Relaxed structures from a DFT study of aniline adsorbed on bare Pt(111)

They can include metastable forms and reference structures, such as a clean host or a free molecule. Learned potentials proposed many of the starting structures, and made any amorphous part.

A slab (C6H7NPt64), relaxed in r2SCAN+rVV10 with the first 32 atoms held:
78
Lattice="11.1024 0 0 -5.5512 9.615 0 0 0 28" pbc="T T F"
Pt 0 1.603 5
Pt 2.776 1.603 5
Pt 5.551 1.603 5
Pt 8.327 1.603 5
Pt -1.388 4.006 5
Pt 1.388 4.006 5
Pt 4.163 4.006 5
Pt 6.939 4.006 5
Pt -2.776 6.41 5
Pt 0 6.41 5
Pt 2.776 6.41 5
Pt 5.551 6.41 5
Pt -4.163 8.814 5
Pt -1.388 8.814 5
Pt 1.388 8.814 5
Pt 4.163 8.814 5
Pt 1.388 0.801 7.266
Pt 4.163 0.801 7.266
Pt 6.939 0.801 7.266
Pt 9.715 0.801 7.266
Pt 0 3.205 7.266
Pt 2.776 3.205 7.266
Pt 5.551 3.205 7.266
Pt 8.327 3.205 7.266
Pt -1.388 5.609 7.266
Pt 1.388 5.609 7.266
Pt 4.163 5.609 7.266
Pt 6.939 5.609 7.266
Pt -2.776 8.012 7.266
Pt 0 8.012 7.266
Pt 2.776 8.012 7.266
Pt 5.551 8.012 7.266
Pt 0.009 0.018 9.489
Pt 2.772 0.026 9.484
Pt 4.173 2.395 9.5
Pt 6.944 2.392 9.509
Pt 9.718 2.39 9.497
Pt -2.776 4.806 9.499
Pt 0.01 4.81 9.536
Pt 5.56 4.807 9.501
Pt -4.158 7.232 9.488
Pt -1.369 7.199 9.523
Pt 4.151 7.197 9.535
Pt 0.03 9.592 9.545
Pt 2.761 9.59 9.544
Pt 1.399 2.467 9.565
Pt 2.777 4.825 9.567
Pt 1.393 7.194 9.566
Pt -1.428 8.849 11.745
Pt 0.02 1.618 11.803
Pt 2.783 1.62 11.81
Pt 5.567 1.585 11.808
Pt 8.338 1.589 11.798
Pt -1.429 3.959 11.768
Pt 4.229 3.952 11.771
Pt 6.953 3.98 11.8
Pt -2.815 6.406 11.785
Pt 5.634 6.407 11.785
Pt -4.143 8.834 11.802
Pt 4.244 8.864 11.762
Pt -0.103 6.378 11.851
Pt 2.931 6.399 11.9
Pt 1.402 8.775 11.935
Pt 1.379 4.034 11.982
C 1.335 4.997 13.899
C 2.611 5.718 13.947
C 0.136 5.87 13.921
C 2.69 7.141 13.932
C 1.497 8.009 13.926
C 0.236 7.288 14.132
H 3.62 7.604 14.245
H 3.483 5.159 14.27
H -0.775 5.404 14.287
H 1.272 4.119 14.545
H 1.595 8.904 14.54
H -0.821 8.969 14.501
H -1.719 7.54 14.586
N -0.805 7.968 14.662

A slab (C6H7NPt64), relaxed in rev-vdW-DF2 with the first 32 atoms held:
78
Lattice="11.1835 0 0 -5.5917 9.6852 0 0 0 28.2044" pbc="T T F"
Pt 0 1.615 5.037
Pt 2.796 1.615 5.037
Pt 5.591 1.615 5.037
Pt 8.388 1.615 5.037
Pt -1.398 4.035 5.037
Pt 1.398 4.035 5.037
Pt 4.193 4.035 5.037
Pt 6.99 4.035 5.037
Pt -2.796 6.457 5.037
Pt 0 6.457 5.037
Pt 2.796 6.457 5.037
Pt 5.592 6.457 5.037
Pt -4.193 8.878 5.037
Pt -1.398 8.878 5.037
Pt 1.398 8.878 5.037
Pt 4.193 8.878 5.037
Pt 1.398 0.807 7.319
Pt 4.193 0.807 7.319
Pt 6.99 0.807 7.319
Pt 9.786 0.807 7.319
Pt 0 3.228 7.319
Pt 2.796 3.228 7.319
Pt 5.592 3.228 7.319
Pt 8.388 3.228 7.319
Pt -1.398 5.65 7.319
Pt 1.398 5.65 7.319
Pt 4.193 5.65 7.319
Pt 6.99 5.65 7.319
Pt -2.796 8.07 7.319
Pt 0 8.07 7.319
Pt 2.796 8.07 7.319
Pt 5.592 8.07 7.319
Pt 0.007 0.018 9.559
Pt 2.789 0.026 9.553
Pt 4.201 2.414 9.569
Pt 6.992 2.411 9.578
Pt 9.787 2.41 9.566
Pt 1.406 2.482 9.631
Pt 0.006 4.846 9.602
Pt 5.598 4.844 9.57
Pt 8.385 4.843 9.568
Pt 2.795 4.861 9.631
Pt 1.401 7.247 9.631
Pt -4.191 7.285 9.557
Pt -1.383 7.254 9.59
Pt 4.18 7.253 9.602
Pt 0.026 9.664 9.611
Pt 2.779 9.662 9.611
Pt -1.442 8.916 11.827
Pt 4.267 8.93 11.846
Pt 0.014 1.632 11.885
Pt 2.799 1.635 11.891
Pt 5.603 1.598 11.89
Pt 8.392 1.601 11.881
Pt -1.445 3.99 11.85
Pt 4.255 3.985 11.854
Pt 6.998 4.012 11.882
Pt -0.108 6.426 11.932
Pt -2.839 6.455 11.867
Pt 5.668 6.457 11.867
Pt -4.179 8.901 11.883
Pt 2.943 6.449 11.979
Pt 1.405 8.838 12.014
Pt 1.385 4.069 12.053
C 1.34 5.037 13.99
C 2.618 5.761 14.04
C 0.136 5.904 14.013
C 2.692 7.189 14.025
C 1.494 8.054 14.02
C 0.23 7.329 14.226
H 3.625 7.66 14.345
H 3.497 5.2 14.369
H -0.779 5.428 14.38
H 1.28 4.145 14.63
H -0.839 9.016 14.614
H 1.591 8.959 14.634
H -1.737 7.57 14.7
N -0.816 8.005 14.766

A slab (C6H7NPt64), relaxed in vdW-DF2 with the first 32 atoms held:
78
Lattice="11.6431 0 0 -5.8215 10.0832 0 0 0 29.3636" pbc="T T F"
Pt 0 1.681 5.243
Pt 2.911 1.681 5.243
Pt 5.821 1.681 5.243
Pt 8.732 1.681 5.243
Pt -1.456 4.201 5.243
Pt 1.456 4.201 5.243
Pt 4.366 4.201 5.243
Pt 7.277 4.201 5.243
Pt -2.911 6.722 5.243
Pt 0 6.722 5.243
Pt 2.911 6.722 5.243
Pt 5.821 6.722 5.243
Pt -4.366 9.243 5.243
Pt -1.456 9.243 5.243
Pt 1.456 9.243 5.243
Pt 4.366 9.243 5.243
Pt 1.456 0.84 7.62
Pt 4.366 0.84 7.62
Pt 7.277 0.84 7.62
Pt 10.188 0.84 7.62
Pt 0 3.361 7.62
Pt 2.911 3.361 7.62
Pt 5.821 3.361 7.62
Pt 8.732 3.361 7.62
Pt -1.456 5.882 7.62
Pt 1.456 5.882 7.62
Pt 4.366 5.882 7.62
Pt 7.277 5.882 7.62
Pt -2.911 8.402 7.62
Pt 0 8.402 7.62
Pt 2.911 8.402 7.62
Pt 5.821 8.402 7.62
Pt 0.018 0.029 9.941
Pt 2.91 0.042 9.938
Pt -4.357 7.597 9.941
Pt 4.384 2.513 9.955
Pt 7.288 2.505 9.968
Pt 10.197 2.501 9.952
Pt 1.478 2.614 10.05
Pt -2.906 5.044 9.957
Pt 0.016 5.043 9.988
Pt 5.836 5.049 9.958
Pt 2.916 5.067 10.04
Pt 1.465 7.54 10.029
Pt 4.346 7.543 10.017
Pt -1.424 7.551 9.986
Pt 2.897 10.047 10.017
Pt 0.046 10.054 10.016
Pt -1.501 4.139 12.336
Pt 4.47 4.144 12.34
Pt -1.498 9.303 12.31
Pt 4.499 9.333 12.334
Pt 0.047 1.723 12.392
Pt 2.937 1.731 12.4
Pt 5.855 1.659 12.391
Pt 8.756 1.663 12.379
Pt 7.309 4.17 12.379
Pt -2.951 6.734 12.363
Pt -0.144 6.669 12.401
Pt 5.961 6.733 12.37
Pt -4.321 9.294 12.388
Pt 3.163 6.744 12.49
Pt 1.484 9.171 12.536
Pt 1.457 4.281 12.599
C 1.398 5.37 14.581
C 0.202 6.256 14.593
C 2.693 6.053 14.655
C 2.799 7.472 14.653
C 1.614 8.352 14.654
C 0.341 7.668 14.874
H 3.551 5.47 14.962
H -0.711 5.793 14.954
H 3.737 7.922 14.95
H 1.31 4.465 15.18
H 1.739 9.283 15.202
H -0.701 9.367 15.319
H -1.625 7.943 15.357
N -0.701 8.357 15.413
